Relaxed crystal structures

HfNiGe (Pnma), relaxed in PBEsol:
{"group": "Pnma", "cell": {"a": 6.446, "b": 3.828, "c": 7.244}, "sites": [["Hf", "4c", 0.0189, 0.25, 0.189], ["Ni", "4c", 0.14, 0.25, 0.562], ["Ge", "4c", 0.2659, 0.25, 0.8842]]}
